Relaxed structures from a DFT study of interstitial O near the interface of amorphous Al2O3 on amorphous InGaZn4O7

They can include metastable forms and reference structures, such as a clean host or a free molecule. Learned potentials proposed many of the starting structures, and made any amorphous part.

A periodic cell (Al52Ga11In11O156Zn44, charge -2), relaxed in HSE06:
274
Lattice="11 0 0 0 11 0 0 0 25.5228" pbc="T T T"
Zn 0.714 1.448 0.067
Zn 3.438 4.341 0.202
Zn 2.334 6.88 0.217
Ga 6.524 0.624 0.302
Al 10.516 4.667 0.318
O 8.54 7.714 0.256
Zn 5.044 8.906 0.35
O 5.467 4.459 0.481
Zn 10.501 7.865 0.484
O 7.081 9.82 0.5
O 3.084 8.8 0.738
In 7.299 5.78 0.805
Zn 8.636 2.191 1.377
O 5.857 7.382 1.351
O 3.928 1.8 1.486
O 2.882 5.64 1.524
O 10.524 1.555 1.781
O 6.809 1.314 2.026
O 7.785 3.826 2.104
O 10.706 4.565 2.142
In 7.658 8.508 2.066
In 5.68 3.135 2.184
O 0.721 7.633 2.189
Zn 4.431 6.548 2.332
Zn 2.303 8.867 2.535
Zn 1.234 5.758 2.559
O 8.173 6.523 2.668
Zn 10.653 10.886 2.687
Ga 3.058 0.989 2.864
O 9.479 9.359 2.972
O 1.657 10.695 2.959
Zn 0.312 2.828 3.098
O 4.892 4.918 3.296
In 8.886 4.802 3.604
O 3.733 7.936 3.615
O 2.19 2.474 3.696
Zn 10.491 7.801 3.673
O 6.911 9.595 3.661
O 4.341 0.034 3.788
Zn 6.279 0.619 3.755
O 5.468 2.533 4.334
O 1.914 5.485 4.444
Zn 5.2 8.995 4.391
In 3.452 3.899 4.531
Ga 8.61 10.033 4.592
O 10.258 0.189 4.743
O 10.207 3.396 4.697
Zn 5.791 5.745 4.79
O 9.913 6.346 4.984
O 0.93 8.465 4.956
Zn 1.077 10.436 4.97
Zn 2.587 7.315 5.073
O 7.639 0.456 5.332
O 7.578 4.992 5.323
Zn 4.212 0.541 5.649
O 6.36 7.38 5.581
In 0.354 4.858 5.719
O 8.931 8.673 5.814
Zn 9.398 1.583 5.886
Ga 8.139 6.869 5.878
O 4.613 4.659 6.049
In 6.404 3.237 6.146
O 2.36 0.226 6.193
O 5 9.766 6.178
O 1.731 3.588 6.693
In 10.748 8.029 6.659
O 3.238 7.709 6.853
Zn 6.567 10.825 6.859
O 5.32 1.477 6.998
Zn 1.465 1.671 7.005
O 8.156 2.463 7.135
Zn 5.301 8.122 7.178
O 0.525 6.19 7.408
Zn 2.783 9.602 7.403
O 10.663 1.45 7.611
O 8.716 6.919 7.73
O 0.806 9.352 7.756
Zn 4.65 5.149 7.924
O 6.215 4.057 8.179
Zn 2.282 6.826 8.254
O 6.731 9.699 8.428
Zn 9.665 2.861 8.531
Ga 1.941 3.839 8.527
O 5.588 6.775 8.533
Zn 4.206 1.197 8.561
Zn 0.042 10.842 8.675
Zn 6.963 2.381 8.776
Zn 7.285 5.638 8.796
O 2.528 2.124 8.906
Zn 10.229 5.736 8.944
O 3.818 10.316 8.926
O 3.096 5.123 9.103
In 8.273 8.539 9.091
O 8.764 4.483 9.343
O 0.371 4.025 9.432
O 9.475 10.123 9.702
O 5.663 1.428 9.924
O 2.437 7.675 9.931
O 8.534 2.054 10.081
Zn 5.675 10.266 10.083
O 10.484 7.091 10.301
O 1.155 10.98 10.302
O 7.532 7.127 10.406
Zn 5.512 7.292 10.393
In 2.83 9.614 10.677
Ga 8.543 0.378 10.815
In 2.147 1.7 10.99
Ga 8.409 3.691 11.103
Ga 1.114 7.246 11.094
Zn 3.471 5.121 11.206
O 4.757 8.86 11.246
Ga 5.395 2.48 11.397
O 6.598 3.899 11.38
Zn 0.388 4.413 11.388
Zn 10.756 9.953 11.398
O 7.146 10.414 11.38
O 3.698 3.194 11.495
Zn 8.983 6.968 11.709
O 3.489 0.317 11.814
O 9.579 4.936 11.859
O 4.945 6.153 11.949
O 1.188 8.812 12.043
O 1.712 5.755 12.088
O 9.77 0.426 12.165
O 0.716 2.665 12.153
O 9.396 8.658 12.653
Zn 6.465 5.31 12.797
O 8.463 2.646 12.912
Zn 4.726 7.868 12.981
Zn 7.73 9.593 13.027
O 5.625 1.641 13.142
Ga 10.184 1.968 13.109
Al 4.111 0.54 13.417
O 7.998 6.252 13.63
Zn 0.015 8.579 13.696
Zn 9.668 5.302 13.813
O 3.015 7.549 13.909
Ga 7.117 2.42 14.136
Zn 4.316 3.245 14.109
Al 2.022 6.077 14.052
O 6.336 8.339 14.111
Zn 1.554 2.722 14.15
O 3.167 1.672 14.262
O 2.752 4.44 14.252
O 0.24 6.689 14.262
O 0.18 1.266 14.421
O 10.58 3.774 14.403
O 6.186 4.069 14.352
O 4.225 10.006 14.354
O 7.217 10.639 14.627
O 1.234 9.643 14.815
Al 7.564 7.335 14.989
Al 2.85 8.943 14.97
Al 5.785 9.779 15.278
Al 0.37 0.01 15.546
O 7.785 1.884 15.792
O 9.026 7.861 15.861
Al 8.123 0.179 16.009
O 4.36 5.692 16.027
O 1.845 6.009 16.005
O 9.722 10.441 15.969
Al 10.788 3.79 16.124
Al 5.905 4.773 16.074
Al 0.225 6.723 16.089
O 4.605 3.229 16.185
Al 2.981 4.433 16.163
O 6.832 6.37 16.241
O 1.519 3.249 16.265
O 5.352 0.172 16.578
O 10.119 5.438 16.593
O 3.166 8.471 16.62
O 6.334 8.888 16.706
O 0.967 0.512 17.032
O 7.401 4.149 16.968
Al 9.745 8.984 16.98
O 0.349 8.214 17.081
Al 4.862 1.779 17.172
O 9.865 2.867 17.224
Al 3.514 6.487 17.429
Al 1.654 1.974 17.531
Al 8.548 5.365 17.531
Al 7.973 2.546 17.554
O 7.745 10.975 17.742
Al 6.435 7.453 17.81
O 3.087 4.726 17.936
Al 1.933 8.71 17.898
O 3.306 1.511 17.979
Al 6.084 10.241 18.009
O 6.186 2.337 18.264
O 5.035 6.557 18.448
O 7.78 6.568 18.58
O 2.406 7.201 18.615
O 9.516 9.429 18.679
O 1.114 2.919 18.904
O 2.221 10.09 18.932
O 9.175 4.538 19.047
O 8.824 1.874 19.07
Al 10.231 3.056 19.089
O 6.039 8.803 19.084
Al 8.953 0.12 19.272
O 5.099 0.114 19.355
Al 3.34 0.388 19.377
Al 2.564 4.167 19.498
Al 5.718 3.035 19.815
O 3.916 3.029 20.101
O 6.479 4.626 20.071
O 1.195 5.259 20.065
Al 5.249 5.891 20.079
Al 10.049 8.482 20.06
Al 8.239 5.572 20.151
O 0.776 8.438 20.198
O 10.673 0.256 20.31
Al 2.087 6.927 20.334
O 9.417 6.94 20.414
Al 1.195 10.185 20.542
O 3.638 5.511 20.615
Al 5.103 8.582 20.563
O 7.748 10.809 20.56
Al 6.104 0.315 20.932
O 10.55 3.041 20.896
O 3.392 8.243 20.916
O 2.486 0.434 20.953
O 5.783 2.001 21.237
O 5.95 7.108 21.175
Al 0.649 4.305 21.415
O 9.459 9.123 21.6
O 5.307 9.924 21.65
Al 10.677 1.474 21.699
Al 4.06 2.624 21.929
O 2.313 3.695 22.04
O 8.517 5.459 21.973
O 1.93 6.6 22.106
Al 9.114 7.235 22.151
Al 8.425 10.463 22.228
O 9.164 1.112 22.494
Al 3.356 5.288 22.543
O 0.892 10.117 22.456
Al 3.049 7.995 22.7
Al 2.235 0.377 22.849
O 0.942 1.732 22.949
O 4.659 4.012 22.899
O 6.827 0.217 23.012
O 3.856 1.198 23.039
O 0.16 4.732 23.018
O 4.286 6.773 23.13
Al 6.044 7.082 23.079
O 7.748 7.685 23.121
O 10.515 7.457 23.2
O 7.402 3.285 23.432
Al 10.626 9.251 23.431
O 3.313 9.691 23.376
Al 5.092 10.311 23.405
Al 8.166 4.841 23.544
Al 7.852 1.622 23.576
Al 0.871 6.324 23.619
Al 1.46 3.467 23.79
O 8.977 9.854 23.856
O 6.592 5.588 24.039
O 5.851 8.699 24.042
O 2.381 5.182 24.144
O 1.947 7.836 24.139
Al 5.827 3.809 24.249
Al 7.725 8.821 24.581
O 2.167 0.326 24.949
O 5.562 2.166 24.932
O 2.776 2.804 24.857
Al 2.112 9.51 24.903
Al 3.863 1.423 25.088
O 0.3 9.445 25.126
O 0.266 3.254 25.177
O 8.898 4.877 25.164
O 4.875 10.856 25.158
O 8.183 1.34 25.25
O 0.34 6.161 25.42

A periodic cell (Al52Ga11In11O156Zn44, charge +1, net moment 1 μB), relaxed in HSE06:
274
Lattice="11 0 0 0 11 0 0 0 25.5228" pbc="T T T"
Al 3.65 1.377 0.002
Zn 3.395 4.469 0.073
Zn 0.561 1.365 0.181
O 8.497 7.692 0.203
Al 10.657 4.603 0.335
Zn 2.176 7.068 0.431
Zn 10.47 7.904 0.371
Zn 5.088 8.69 0.391
Ga 6.663 0.539 0.474
In 7.429 5.769 0.55
O 5.35 4.307 0.585
O 7.002 9.747 0.593
O 3.198 8.89 0.779
Zn 8.593 2.375 1.375
O 2.918 5.68 1.485
O 6.008 7.208 1.452
O 3.968 1.871 1.679
O 10.425 1.617 1.816
O 6.874 1.414 2.092
O 7.746 4.075 2.058
O 10.803 4.521 2.137
O 0.847 7.662 2.075
In 7.731 8.467 2.138
In 5.69 3.202 2.407
Zn 4.444 6.52 2.4
Zn 1.283 5.766 2.604
Zn 2.363 8.943 2.612
O 8.77 6.758 2.79
Zn 10.705 10.952 2.763
O 9.494 9.468 2.938
Ga 3.048 0.989 3.026
O 1.661 10.72 3.041
Zn 0.323 2.832 3.14
O 4.795 4.899 3.415
Zn 10.424 7.756 3.504
O 3.776 7.932 3.633
In 8.917 4.872 3.655
O 6.955 9.644 3.695
O 4.375 0.002 3.818
Zn 6.296 0.605 3.805
O 2.161 2.476 3.781
O 5.496 2.467 4.377
O 1.868 5.496 4.483
Zn 5.263 8.951 4.455
Ga 8.669 10.053 4.624
O 10.192 3.378 4.723
In 3.321 3.919 4.694
O 10.288 0.189 4.785
O 0.866 8.371 4.841
Zn 5.711 5.745 4.899
Zn 2.571 7.34 5.078
O 9.91 6.258 5.187
Zn 1.022 10.318 5.166
O 7.522 4.965 5.279
O 7.677 0.488 5.427
O 6.356 7.378 5.587
Zn 4.246 0.49 5.698
In 0.342 4.832 5.812
O 8.926 8.652 5.788
Zn 9.591 1.666 5.853
Ga 8.13 6.868 5.916
In 6.33 3.215 6.139
O 4.592 4.616 6.137
O 2.399 0.227 6.196
O 5.059 9.752 6.208
In 10.734 7.926 6.605
O 1.799 3.586 6.689
O 3.25 7.726 6.842
Zn 6.592 10.803 6.933
O 5.334 1.461 7.028
O 8.067 2.261 7.001
Zn 1.549 1.648 7.077
Zn 5.34 8.145 7.259
Zn 2.783 9.589 7.435
O 0.579 6.166 7.482
O 0.746 9.471 7.467
O 10.694 1.514 7.608
O 8.726 6.924 7.752
Zn 4.746 5.107 8.015
O 6.363 4.035 8.134
Zn 2.357 6.794 8.25
Ga 2.033 3.844 8.542
O 5.636 6.746 8.547
O 6.738 9.625 8.451
Zn 4.239 1.159 8.598
Zn 0.042 10.804 8.639
Zn 7.006 2.385 8.847
Zn 9.958 2.826 8.794
Zn 7.381 5.642 8.827
O 2.566 2.111 8.891
O 3.837 10.286 8.928
Zn 10.275 5.734 8.992
O 3.168 5.125 9.131
In 8.319 8.523 9.154
O 8.854 4.407 9.294
O 0.478 3.999 9.486
O 9.508 10.128 9.688
O 5.7 1.404 9.935
O 2.371 7.733 9.872
O 8.576 2.026 10.057
Zn 5.699 10.226 10.107
O 1.175 10.974 10.244
O 10.467 7.117 10.31
O 7.563 7.066 10.415
Zn 5.55 7.261 10.414
In 2.855 9.606 10.698
Ga 8.575 0.357 10.833
In 2.15 1.686 10.993
Ga 8.426 3.662 11.128
Ga 1.11 7.267 11.088
O 4.773 8.83 11.245
O 6.608 3.888 11.32
Zn 3.487 5.101 11.263
Ga 5.404 2.461 11.405
Zn 10.799 9.98 11.414
O 7.19 10.364 11.363
O 3.706 3.172 11.476
Zn 0.435 4.408 11.46
O 3.496 0.31 11.814
O 9.602 4.914 11.836
Zn 8.992 6.968 11.754
O 4.964 6.135 11.957
O 1.73 5.775 12.066
O 1.215 8.826 12.05
O 9.813 0.45 12.157
O 0.74 2.648 12.173
O 9.421 8.674 12.649
Zn 6.481 5.284 12.784
O 8.448 2.615 12.873
Zn 4.743 7.846 12.992
Zn 7.748 9.578 13.039
O 5.637 1.621 13.127
Ga 10.19 1.985 13.148
Al 4.129 0.521 13.418
O 8.01 6.241 13.6
Zn 0.03 8.582 13.703
Zn 9.668 5.28 13.803
O 3.014 7.534 13.879
Al 2.015 6.072 14.041
Ga 7.117 2.403 14.122
Zn 4.317 3.246 14.105
O 6.359 8.327 14.104
Zn 1.579 2.663 14.166
O 2.729 4.421 14.222
O 0.218 6.662 14.214
O 3.203 1.649 14.286
O 6.194 4.055 14.335
O 4.238 9.976 14.338
O 0.199 1.231 14.427
O 10.508 3.708 14.388
O 7.214 10.646 14.608
Al 2.864 8.915 14.95
O 1.247 9.623 14.851
Al 7.579 7.309 14.975
Al 5.801 9.76 15.259
Al 0.366 10.989 15.571
O 7.804 1.881 15.768
O 9.065 7.803 15.835
Al 8.129 0.173 15.988
O 4.344 5.687 15.989
O 1.811 6.007 15.965
Al 0.172 6.709 16.044
O 9.711 10.405 15.96
Al 10.753 3.759 16.107
Al 2.953 4.445 16.131
Al 5.895 4.77 16.059
O 1.49 3.25 16.247
O 4.598 3.24 16.163
O 6.816 6.366 16.22
O 5.337 0.151 16.556
O 10.102 5.404 16.574
O 3.191 8.401 16.591
O 6.394 8.894 16.695
O 7.393 4.146 16.98
Al 9.731 8.95 16.971
O 0.897 0.535 17.07
Al 4.844 1.772 17.112
O 0.333 8.18 17.067
O 9.843 2.865 17.246
Al 3.519 6.498 17.391
Al 1.618 1.994 17.523
Al 7.957 2.523 17.531
Al 8.555 5.345 17.541
O 7.739 0.011 17.73
Al 6.431 7.446 17.787
Al 1.923 8.641 17.827
O 3.284 1.516 17.924
O 3.057 4.741 17.9
Al 6.089 10.234 17.976
O 6.166 2.326 18.21
O 5.033 6.542 18.415
O 7.789 6.583 18.557
O 2.426 7.189 18.618
O 9.474 9.415 18.666
O 2.22 10.025 18.834
O 1.092 2.945 18.909
O 8.789 1.889 19.094
Al 10.196 3.058 19.099
O 9.177 4.565 19.098
O 5.984 8.806 19.068
Al 8.942 0.128 19.238
Al 3.328 0.33 19.238
O 5.085 0.11 19.318
Al 2.503 4.191 19.441
Al 5.725 3.097 19.716
O 3.92 3.114 20.042
O 6.453 4.687 20.06
O 1.147 5.28 20.07
Al 8.193 5.62 20.145
Al 5.196 5.933 20.063
O 0.735 8.401 20.142
Al 10.009 8.498 20.06
O 10.684 0.226 20.238
Al 2.042 6.954 20.325
Al 1.192 10.131 20.41
O 9.327 6.996 20.462
O 3.567 5.599 20.607
Al 5.046 8.648 20.563
O 7.753 10.795 20.556
Al 6.101 0.345 20.848
O 2.45 0.425 20.783
O 10.548 2.993 20.939
O 3.317 8.348 20.97
O 5.843 2.055 21.133
O 5.859 7.157 21.177
Al 0.607 4.312 21.399
Al 10.772 1.384 21.654
O 9.522 9.165 21.65
O 5.311 9.986 21.664
Al 4.15 2.632 21.79
O 2.237 3.718 22.023
O 8.403 5.539 22.021
O 1.845 6.649 22.127
Al 9.033 7.287 22.19
Al 8.396 10.445 22.223
O 0.944 10.085 22.352
O 9.291 1.034 22.521
Al 3.3 5.348 22.47
Al 2.349 0.318 22.581
O 4.724 4.098 22.668
Al 2.981 8.072 22.739
O 3.938 1.165 22.785
O 1.074 1.625 22.937
O 10.848 4.781 22.943
O 6.857 0.318 22.999
O 7.632 7.891 23.028
O 4.212 6.83 23.141
Al 5.965 7.206 23.062
O 7.715 3.312 23.197
Al 9.052 4.547 23.287
O 10.445 7.479 23.276
Al 10.612 9.305 23.357
Al 5.075 10.569 23.381
Al 7.981 1.609 23.536
O 3.262 9.846 23.472
Al 6.175 4.141 23.643
Al 0.85 6.361 23.648
Al 1.651 3.273 23.76
O 8.948 9.897 23.902
O 2.274 5.098 24.044
O 6.491 5.785 24.124
O 5.763 8.847 24.1
O 1.951 7.87 24.222
Al 7.675 8.863 24.566
O 3.042 2.793 24.767
Al 2.121 9.596 24.985
O 5.052 0.376 25.083
O 0.414 3.199 25.112
O 9.054 4.725 25.085
O 0.297 9.538 25.067
O 5.923 3.299 25.22
O 8.096 1.444 25.259
O 0.335 6.155 25.414
O 2.183 0.357 25.458

A periodic cell (Al52Ga11In11O155Zn44), relaxed in r2SCAN:
273
Lattice="11 0 0 0 11 0 0 0 25.5228" pbc="T T T"
Al 3.564 1.347 0.017
Zn 0.548 1.345 0.215
Zn 3.392 4.329 0.168
O 8.547 7.726 0.23
O 5.38 3.95 0.282
Al 10.597 4.591 0.321
Zn 2.27 6.916 0.335
Zn 5.061 8.633 0.331
Ga 6.615 0.48 0.514
Zn 10.517 7.88 0.45
O 6.965 9.706 0.579
In 7.521 5.785 0.848
O 3.191 8.82 0.79
O 5.944 7.167 1.383
Zn 8.592 2.261 1.471
O 2.904 5.597 1.52
O 3.898 1.855 1.689
O 10.403 1.542 1.865
O 6.821 1.343 2.127
O 7.712 3.93 2.122
O 10.736 4.498 2.142
O 0.791 7.616 2.119
In 7.709 8.467 2.137
In 5.635 3.159 2.328
Zn 4.417 6.507 2.4
Zn 1.246 5.72 2.595
Zn 2.327 8.882 2.616
O 8.519 6.576 2.653
Zn 10.704 10.886 2.829
O 9.499 9.362 2.981
O 1.646 10.662 3.043
Ga 3.007 0.944 3.053
Zn 0.303 2.797 3.156
O 4.844 4.876 3.354
Zn 10.466 7.718 3.598
O 3.758 7.904 3.629
In 8.915 4.793 3.685
O 6.908 9.576 3.675
O 2.13 2.443 3.793
O 4.369 10.976 3.817
Zn 6.282 0.593 3.855
O 5.432 2.486 4.417
O 1.899 5.47 4.453
Zn 5.207 8.963 4.456
Ga 8.619 10.019 4.624
O 10.19 3.358 4.731
In 3.374 3.858 4.695
O 10.261 0.158 4.818
Zn 5.714 5.756 4.859
O 0.899 8.375 4.891
O 9.923 6.302 5.043
Zn 2.575 7.296 5.088
O 7.535 5.006 5.314
Zn 0.995 10.32 5.272
O 7.639 0.442 5.36
O 6.336 7.39 5.586
Zn 4.298 0.574 5.684
In 0.351 4.831 5.774
O 8.908 8.641 5.809
Zn 9.427 1.582 5.921
Ga 8.111 6.866 5.926
O 4.621 4.661 6.114
O 2.448 0.27 6.17
In 6.43 3.241 6.195
O 5.019 9.775 6.219
O 1.835 3.594 6.656
In 10.729 7.959 6.652
O 3.265 7.725 6.833
Zn 6.622 10.802 6.918
Zn 1.528 1.664 7.024
O 5.398 1.465 7.055
O 8.195 2.473 7.143
Zn 5.364 8.162 7.256
O 0.574 6.171 7.442
O 0.787 9.536 7.435
Zn 2.872 9.618 7.377
O 10.714 1.502 7.59
O 8.75 6.904 7.742
Zn 4.676 5.122 7.994
O 6.24 4.038 8.224
Zn 2.356 6.802 8.227
O 6.747 9.598 8.418
Zn 9.705 2.88 8.536
Ga 1.979 3.845 8.522
O 5.595 6.759 8.545
Zn 4.238 1.194 8.584
Zn 0.063 10.86 8.632
Zn 6.995 2.345 8.787
O 2.566 2.128 8.884
Zn 7.292 5.626 8.861
O 3.856 10.309 8.926
Zn 10.238 5.73 8.952
O 3.111 5.134 9.139
In 8.344 8.515 9.179
O 8.788 4.478 9.335
O 0.394 4.015 9.404
O 9.527 10.153 9.673
O 2.35 7.744 9.846
O 5.697 1.391 9.937
O 8.564 2.049 10.063
Zn 5.691 10.23 10.068
O 10.419 7.166 10.242
O 1.169 10.981 10.25
O 7.522 7.073 10.431
Zn 5.516 7.282 10.401
In 2.845 9.616 10.686
Ga 8.565 0.379 10.808
In 2.149 1.705 10.974
Ga 1.066 7.277 11.043
Ga 8.422 3.684 11.099
Zn 3.462 5.113 11.226
O 4.763 8.847 11.248
O 6.601 3.914 11.335
O 7.197 10.33 11.313
Ga 5.412 2.482 11.381
Zn 0.409 4.407 11.363
Zn 10.789 10.001 11.401
O 3.708 3.191 11.502
Zn 8.975 6.952 11.74
O 3.484 0.32 11.813
O 9.606 4.946 11.825
O 4.933 6.143 11.944
O 1.694 5.782 12.028
O 1.189 8.823 12.033
O 0.727 2.674 12.146
O 9.773 0.435 12.178
O 9.398 8.658 12.634
Zn 6.469 5.311 12.76
O 8.45 2.648 12.867
Zn 4.734 7.847 12.98
Zn 7.739 9.584 13.009
O 5.641 1.625 13.115
Ga 10.183 1.997 13.122
Al 4.124 0.537 13.412
O 8.003 6.237 13.595
Zn 0.008 8.597 13.677
Zn 9.666 5.281 13.779
O 3.002 7.539 13.857
Zn 4.315 3.27 14.048
Al 1.99 6.081 13.993
Ga 7.112 2.426 14.102
Zn 1.581 2.693 14.123
O 6.341 8.32 14.096
O 2.734 4.444 14.193
O 0.2 6.678 14.19
O 3.202 1.671 14.288
O 6.186 4.078 14.317
O 4.227 9.985 14.325
O 0.217 1.24 14.388
O 10.522 3.719 14.364
O 7.215 10.633 14.591
O 1.236 9.618 14.827
Al 2.857 8.918 14.933
Al 7.581 7.317 14.957
Al 5.789 9.762 15.241
Al 0.368 10.999 15.536
O 7.792 1.888 15.751
O 9.06 7.829 15.827
O 1.799 6.014 15.937
O 9.716 10.423 15.947
Al 8.129 0.182 15.965
Al 5.892 4.777 16.042
O 4.356 5.722 15.982
Al 0.163 6.721 16.02
O 4.594 3.262 16.145
Al 10.754 3.769 16.085
Al 2.954 4.47 16.105
O 1.497 3.264 16.218
O 6.859 6.363 16.23
O 5.335 0.167 16.534
O 10.087 5.413 16.542
O 3.185 8.417 16.583
O 6.357 8.893 16.687
O 0.913 0.531 17.04
O 7.381 4.142 16.965
Al 9.737 8.97 16.966
Al 4.841 1.791 17.092
O 0.332 8.185 17.064
O 9.854 2.842 17.21
Al 3.534 6.516 17.398
Al 1.625 1.999 17.485
Al 7.957 2.53 17.518
Al 8.522 5.381 17.491
O 7.735 0.006 17.713
Al 6.442 7.463 17.794
Al 1.92 8.655 17.828
O 3.283 1.525 17.909
O 3.058 4.763 17.884
Al 6.075 10.245 17.961
O 6.163 2.325 18.208
O 5.048 6.552 18.423
O 7.795 6.597 18.566
O 2.44 7.209 18.627
O 9.478 9.424 18.669
O 2.19 10.042 18.842
O 1.104 2.953 18.872
O 9.184 4.564 19.032
O 8.788 1.898 19.079
Al 10.209 3.066 19.068
O 6.01 8.821 19.072
Al 8.931 0.137 19.239
Al 3.305 0.349 19.241
O 5.063 0.11 19.302
Al 2.509 4.188 19.422
Al 5.724 3.091 19.727
O 3.921 3.12 20.026
O 6.479 4.678 20.06
O 1.18 5.284 20.081
Al 8.226 5.58 20.127
Al 5.231 5.934 20.07
Al 10.002 8.488 20.061
O 0.732 8.406 20.168
O 10.644 0.243 20.284
Al 2.069 6.958 20.341
Al 1.164 10.149 20.434
O 9.361 6.959 20.454
O 3.615 5.6 20.631
Al 5.064 8.654 20.562
O 7.736 10.823 20.556
O 2.431 0.438 20.794
Al 6.075 0.36 20.829
O 10.556 3.022 20.892
O 3.346 8.341 20.978
O 5.815 2.056 21.147
O 5.904 7.168 21.182
Al 0.634 4.301 21.411
O 9.48 9.155 21.642
Al 10.695 1.452 21.677
O 5.301 9.998 21.654
Al 4.071 2.663 21.813
O 2.307 3.678 22.016
O 8.492 5.445 22
O 1.91 6.648 22.145
Al 9.093 7.228 22.183
Al 8.392 10.491 22.225
O 0.938 10.068 22.375
O 9.188 1.141 22.534
Al 3.317 5.341 22.506
Al 2.304 0.343 22.601
O 3.913 1.161 22.793
O 4.658 4.074 22.788
Al 3.016 8.065 22.757
O 1.007 1.639 22.936
O 6.826 0.295 23.033
O 0.155 4.698 23.035
Al 6.007 7.191 23.051
O 7.705 7.763 23.094
O 4.269 6.821 23.18
O 10.493 7.452 23.244
Al 10.613 9.274 23.371
Al 5.054 10.594 23.369
O 7.271 3.276 23.508
O 3.268 9.835 23.494
Al 7.866 1.633 23.594
Al 8.195 4.797 23.556
Al 0.867 6.305 23.644
Al 1.516 3.373 23.757
O 8.948 9.903 23.885
Al 5.782 4.096 24.102
O 2.384 5.132 24.127
O 6.633 5.679 24.08
O 5.802 8.831 24.063
O 1.967 7.852 24.23
Al 7.707 8.841 24.57
O 2.92 2.735 24.758
Al 2.106 9.543 25.008
O 5.021 0.422 25.084
O 0.282 9.493 25.083
O 0.363 3.165 25.193
O 8.961 4.769 25.155
O 8.029 1.432 25.318
O 0.337 6.128 25.428
O 2.139 0.295 25.494
